Relaxed structures: HgPbF6

In HgPbF6, every Pb atom was replaced by Si or Sn. Each began in the structure of HgPbF6, and the atoms and the lattice relaxed within its symmetry.

HgPbF6 (R-3), relaxed in LDA (CP2K):
{"group": "R-3", "cell": {"a": 5.073, "c": 15.519}, "sites": [["F", "18f", 0.0039, 0.3564, 0.9109], ["Hg", "3a", 0, 0, 0], ["Pb", "3b", 0, 0, 0.5]]}

HgSiF6 (R-3), relaxed in LDA (CP2K):
{"group": "R-3", "cell": {"a": 4.87, "c": 13.561}, "sites": [["F", "18f", 0.0316, 0.6265, 0.0951], ["Hg", "3a", 0, 0, 0], ["Si", "3b", 0, 0, 0.5]]}

HgSnF6 (R-3), relaxed in vdW-DF2 (VASP):
{"group": "R-3", "cell": {"a": 5.34, "c": 15.587}, "sites": [["F", "18f", 0.0157, 0.6986, 0.4239], ["Hg", "3a", 0, 0, 0], ["Sn", "3b", 0, 0, 0.5]]}

HgSnF6 (R-3), relaxed in LDA (CP2K):
{"group": "R-3", "cell": {"a": 5.053, "c": 15.042}, "sites": [["F", "18f", 0.0059, 0.3643, 0.0906], ["Hg", "3a", 0, 0, 0], ["Sn", "3b", 0, 0, 0.5]]}

HgSnF6 (R-3), held on the lattice of HgPbF6, relaxed in r2SCAN (our DFT code):
{"group": "R-3", "cell": {"a": 5.295, "c": 15.799}, "sites": [["F", "18f", 0.0183, 0.7077, 0.5739], ["Hg", "3a", 0, 0, 0], ["Sn", "3b", 0, 0, 0.5]]}

HgSnF6 (R-3), held on the lattice of HgPbF6, relaxed in PBEsol (our DFT code):
{"group": "R-3", "cell": {"a": 5.467, "c": 15.465}, "sites": [["F", "18f", 0.0231, 0.3895, 0.2418], ["Hg", "3a", 0, 0, 0], ["Sn", "3b", 0, 0, 0.5]]}

HgSnF6 (R-3), held on the lattice of HgPbF6, relaxed in vdW-DF2 (VASP):
{"group": "R-3", "cell": {"a": 5.389, "c": 16.147}, "sites": [["F", "18f", 0.0022, 0.6953, 0.5745], ["Hg", "3a", 0, 0, 0], ["Sn", "3b", 0, 0, 0.5]]}

HgSnF6 (R-3), held on the lattice of HgPbF6, relaxed in LDA (CP2K):
{"group": "R-3", "cell": {"a": 5.072, "c": 15.526}, "sites": [["F", "18f", 0.0105, 0.319, 0.4256], ["Hg", "3a", 0, 0, 0], ["Sn", "3b", 0, 0, 0.5]]}
